Relaxed structures from a DFT study of the gas-phase abstraction Ir(MeCp)(chd) + OH → Ir(cyclo[CH2CHCHCHCHCH])(MeCp) + H2O; chd: 1,3-cyclohexadiene

They can include metastable forms and fragments. Learned potentials proposed many of the starting structures.

The reactants' complex (12 C, 16 H, 1 Ir and 1 O atoms, doublet), relaxed in ωB97X-D3(BJ):
30
pbc="F F F"
Ir 0.366 -0.139 0.325
C 0.403 -2.168 2.936
H 0.739 -2.258 3.982
H -0.684 -2.003 2.925
H 0.602 -3.119 2.423
C 1.109 -1.037 2.247
C 0.881 0.36 2.482
H 0.167 0.776 3.192
C 1.708 1.098 1.585
H 1.752 2.183 1.506
C 2.479 0.166 0.811
H 3.236 0.421 0.07
C 2.13 -1.156 1.247
H 2.55 -2.09 0.875
C -0.795 -0.606 -2.529
H -0.632 -1.509 -3.125
C 0.366 -0.037 -1.802
H 1.347 -0.346 -2.177
C 0.225 1.274 -1.229
H 1.121 1.906 -1.218
C -1.055 2.053 -1.462
H -0.906 2.639 -2.389
H -1.214 2.784 -0.653
C -2.296 1.168 -1.623
H -2.64 0.836 -0.628
H -3.121 1.753 -2.059
C -2.017 -0.052 -2.467
H -2.848 -0.505 -3.018
O -1.318 -1.12 0.333
H -1.655 -1.273 -0.559
